Relaxed structures: Pnma BeAl2O4(101) on Pnma Sr2Sn(100)

1 cell of BeAl2O4(101) on 1 of Sr2Sn(100), with [010] along [010]; the film is strained by −2.0% and −2.8% in the plane and +1.3% along its normal. The learned potential PET-MAD placed the film on the substrate, for up to three pairs of terminations. DFT then relaxed up to 6 Å on each side of the interface, with the rest of the substrate held and the rest of the film rigid, and the same atoms of each slab alone.

The interface (40 Al, 20 Be, 80 O, 12 Sn and 24 Sr atoms), relaxed in r2SCAN+rVV10:
176
Lattice="5.3505 0 0 0 10.0776 0 0 0 60.48" pbc="T T F"
Sr 1.34 8.2 7.864
Sr 1.336 4.123 8.346
Sn 4.017 6.237 9.132
Sn 1.341 1.127 9.582
Sr 4.016 9.497 10.3
Sr 4.018 3.242 11.273
Sr 1.345 6.861 11.727
Sr 1.338 0.743 12.891
Sn 1.338 3.962 13.689
Sn 4.013 9 13.669
Sr 4.013 5.782 14.467
Sr 4.013 1.824 15.597
Sr 1.338 8.253 15.955
Sr 1.338 4.296 17.085
Sn 1.338 1.077 17.883
Sn 4.013 6.116 17.863
Sr 4.013 9.335 18.661
Sr 4.013 3.214 19.791
Sr 1.338 6.863 20.149
Sr 1.338 0.743 21.279
Sn 1.338 3.962 22.077
Sn 4.013 9 22.057
Sr 4.013 5.782 22.855
Sr 4.013 1.824 23.985
Sr 1.338 8.253 24.343
Sr 1.338 4.296 25.473
Sn 1.338 1.077 26.271
Sn 4.013 6.116 26.252
Sr 4.013 9.377 26.981
Sr 4.013 2.954 28.078
Sr 1.337 7.078 28.412
Sn 4.012 9.102 30.153
Sn 1.337 3.897 30.374
Sr 1.337 0.598 30.458
Sr 4.012 6.148 30.951
Sr 4.012 2.722 31.964
Be 1.337 5.515 32.324
O 0.135 6.474 32.758
O 2.539 6.474 32.758
Be 4.012 9.187 32.804
O 4.012 0.709 33.135
O 1.337 1.021 33.103
Al 1.337 7.735 33.435
Al 1.337 2.809 33.508
O 1.337 4.539 33.726
O 4.012 4.41 33.892
O 2.74 8.813 33.905
O 5.284 8.813 33.905
Al 0.005 0.528 34.337
Al 2.668 0.528 34.337
Al 2.702 5.578 34.392
Al 5.322 5.578 34.392
O 0.065 2.379 34.786
O 2.608 2.38 34.786
O 1.337 6.71 34.972
O 4.012 6.627 35.191
Al 4.012 3.372 35.515
Al 4.012 8.401 35.497
O 4.012 0.181 35.614
O 1.337 0.44 35.685
Be 1.337 2.057 35.812
O 2.752 4.699 36.115
O 5.271 4.699 36.115
Be 1.337 7.369 36.355
Be 4.012 5.626 36.535
O 0.072 8.3 36.749
O 2.601 8.299 36.749
Be 4.012 0.791 37.062
O 4.012 2.45 37.128
O 1.336 2.698 37.219
Al 1.337 4.598 37.324
Al 1.337 9.659 37.35
O 1.336 6.373 37.674
O 4.012 6.258 37.951
O 2.755 0.537 38.08
O 5.269 0.538 38.081
Al 2.673 2.364 38.451
Al 5.35 2.366 38.452
Al 2.675 7.404 38.453
Al 5.349 7.406 38.453
O 0.08 4.193 38.822
O 2.594 4.191 38.822
O 1.337 8.55 38.954
O 4.012 8.436 39.231
Al 4.012 5.149 39.544
Al 4.012 0.139 39.579
O 4.011 2.027 39.682
O 1.336 2.276 39.767
Be 1.337 3.92 39.829
O 2.747 6.518 40.143
O 5.277 6.518 40.143
Be 1.337 9.203 40.367
Be 4.012 7.431 40.584
O 0.071 0.041 40.807
O 2.602 0.04 40.807
Be 4.012 2.638 41.118
O 4.013 4.281 41.181
O 1.336 4.533 41.266
Al 1.336 1.409 41.406
Al 1.337 6.421 41.37
O 1.336 8.202 41.719
O 4.012 8.086 41.996
O 2.755 2.365 42.125
O 5.269 2.366 42.125
Al 2.673 4.192 42.496
Al 5.35 4.194 42.497
Al 2.675 9.232 42.498
Al 5.349 9.234 42.498
O 0.08 6.021 42.867
O 2.594 6.02 42.867
O 1.337 0.301 42.999
O 4.012 0.187 43.276
Al 4.012 1.968 43.624
Al 4.012 6.977 43.588
O 4.011 3.855 43.727
O 1.336 4.104 43.812
Be 1.337 5.749 43.874
O 2.747 8.346 44.188
O 5.277 8.346 44.188
Be 1.337 0.953 44.412
Be 4.012 9.26 44.629
O 0.071 1.869 44.851
O 2.602 1.868 44.852
Be 4.012 4.467 45.163
O 4.013 6.109 45.226
O 1.336 6.361 45.31
Al 1.337 8.25 45.414
Al 1.336 3.237 45.451
O 1.336 10.03 45.763
O 4.012 9.914 46.04
O 2.755 4.193 46.17
O 5.269 4.194 46.17
Al 2.675 0.983 46.542
Al 5.349 0.985 46.542
Al 2.673 6.021 46.541
Al 5.35 6.022 46.541
O 0.08 7.849 46.911
O 2.594 7.848 46.912
O 1.337 2.13 47.044
O 4.012 2.015 47.321
Al 4.012 8.807 47.647
Al 4.011 3.789 47.679
O 4.011 5.685 47.746
O 1.336 5.921 47.847
Be 1.337 7.571 47.935
O 2.756 0.101 48.241
O 5.267 0.101 48.241
Be 1.337 2.746 48.486
Be 4.011 1.06 48.65
O 0.061 3.666 48.897
O 2.611 3.666 48.897
Be 4.012 6.37 49.113
O 4.013 7.961 49.302
O 1.337 8.195 49.383
Al 1.336 10.05 49.419
Al 1.336 4.981 49.477
O 1.335 1.73 49.825
O 4.011 1.744 50.054
O 2.747 5.99 50.112
O 5.275 5.99 50.113
Al 0.061 2.802 50.689
Al 2.611 2.801 50.69
Al 2.676 7.795 50.684
Al 5.349 7.795 50.687
O 0.036 9.643 51.049
O 2.637 9.642 51.049
O 1.336 3.976 51.068
Al 4.011 5.595 51.325
Al 4.011 0.646 51.523
O 4.011 3.892 51.616
O 4.011 7.269 51.85
O 1.338 7.756 51.909
Be 1.336 9.292 51.866
O 2.795 1.823 52.296
O 5.226 1.824 52.293
Be 4.011 2.653 52.637

The strained slab of Pnma BeAl2O4(101) alone (40 Al, 20 Be and 80 O atoms), relaxed in r2SCAN+rVV10:
140
Lattice="5.3505 0 0 0 10.0776 0 0 0 33.6" pbc="T T F"
Be 1.336 5.73 6.647
O 0.122 6.558 6.997
O 2.55 6.558 6.997
O 4.011 0.622 7.383
O 1.335 1.114 7.437
Be 4.011 9.166 7.419
O 1.336 4.489 7.675
Al 1.336 7.738 7.767
Al 1.336 2.788 7.957
O 4.011 4.411 8.222
O 2.713 8.816 8.244
O 5.309 8.816 8.244
Al 0 0.589 8.603
Al 2.671 0.589 8.604
Al 2.736 5.585 8.598
Al 5.286 5.585 8.598
O 0.07 2.393 9.172
O 2.601 2.394 9.172
O 1.336 6.642 9.24
O 4.011 6.654 9.465
Al 4.011 3.401 9.813
O 4.011 0.191 9.909
Al 4.011 8.411 9.871
O 1.336 0.424 9.987
Be 1.335 2.018 10.175
O 2.736 4.719 10.394
O 5.286 4.719 10.394
Be 1.336 7.325 10.645
Be 4.011 5.64 10.809
O 0.08 8.284 11.052
O 2.592 8.284 11.052
Be 4.011 0.811 11.358
O 4.011 2.462 11.444
O 1.336 2.699 11.545
Al 1.336 4.598 11.617
Al 1.336 9.657 11.649
O 1.336 6.371 11.977
O 4.011 6.255 12.254
O 2.755 0.534 12.384
O 5.268 0.535 12.384
Al 2.673 2.361 12.755
Al 5.349 2.363 12.755
Al 2.674 7.402 12.756
Al 5.348 7.404 12.756
O 0.08 4.191 13.125
O 2.594 4.189 13.126
O 1.337 8.548 13.258
O 4.011 8.434 13.534
Al 4.011 5.146 13.847
Al 4.011 0.137 13.883
O 4.011 2.025 13.985
O 1.336 2.274 14.071
Be 1.337 3.918 14.133
O 2.746 6.515 14.446
O 5.276 6.515 14.447
Be 1.336 9.2 14.67
Be 4.011 7.429 14.888
O 0.071 0.038 15.11
O 2.601 0.038 15.11
Be 4.012 2.636 15.422
O 4.012 4.279 15.484
O 1.336 4.53 15.569
Al 1.336 1.407 15.709
Al 1.337 6.419 15.673
O 1.336 8.199 16.022
O 4.011 8.084 16.299
O 2.755 2.363 16.428
O 5.268 2.364 16.429
Al 2.673 4.19 16.799
Al 5.349 4.192 16.8
Al 2.674 9.23 16.801
Al 5.348 9.232 16.801
O 0.08 6.019 17.17
O 2.594 6.017 17.17
O 1.337 0.299 17.302
O 4.011 0.185 17.579
Al 4.011 1.965 17.927
Al 4.011 6.974 17.892
O 4.011 3.853 18.03
O 1.336 4.102 18.115
Be 1.337 5.746 18.178
O 2.746 8.344 18.491
O 5.276 8.344 18.491
Be 1.336 0.951 18.715
Be 4.011 9.257 18.932
O 0.071 1.867 19.155
O 2.601 1.866 19.155
Be 4.012 4.464 19.466
O 4.012 6.107 19.529
O 1.336 6.359 19.614
Al 1.337 8.247 19.718
Al 1.336 3.235 19.754
O 1.336 10.028 20.067
O 4.011 9.912 20.344
O 2.755 4.191 20.473
O 5.268 4.192 20.474
Al 2.674 0.981 20.846
Al 5.348 0.983 20.846
Al 2.673 6.018 20.844
Al 5.349 6.02 20.845
O 0.08 7.847 21.215
O 2.594 7.846 21.215
O 1.337 2.127 21.347
O 4.011 2.013 21.624
Al 4.011 3.786 21.982
O 4.011 5.683 22.049
Al 4.012 8.805 21.951
O 1.335 5.919 22.151
Be 1.336 7.569 22.238
O 2.756 0.099 22.545
O 5.266 0.099 22.545
Be 1.336 2.744 22.789
Be 4.011 1.057 22.953
O 0.061 3.664 23.2
O 2.61 3.663 23.201
Be 4.012 6.367 23.417
O 4.013 7.959 23.605
O 1.336 8.193 23.687
Al 1.336 10.048 23.722
Al 1.335 4.979 23.78
O 1.335 1.728 24.129
O 4.011 1.742 24.358
O 2.746 5.987 24.415
O 5.274 5.988 24.416
Al 0.061 2.8 24.992
Al 2.61 2.798 24.993
Al 2.675 7.792 24.988
Al 5.348 7.793 24.99
O 1.336 3.973 25.371
O 0.036 9.641 25.352
O 2.637 9.639 25.352
Al 4.01 5.592 25.629
Al 4.011 0.644 25.827
O 4.01 3.89 25.92
O 4.01 7.266 26.154
O 1.337 7.754 26.212
Be 1.336 9.29 26.169
O 2.795 1.82 26.599
O 5.226 1.821 26.597
Be 4.01 2.651 26.941
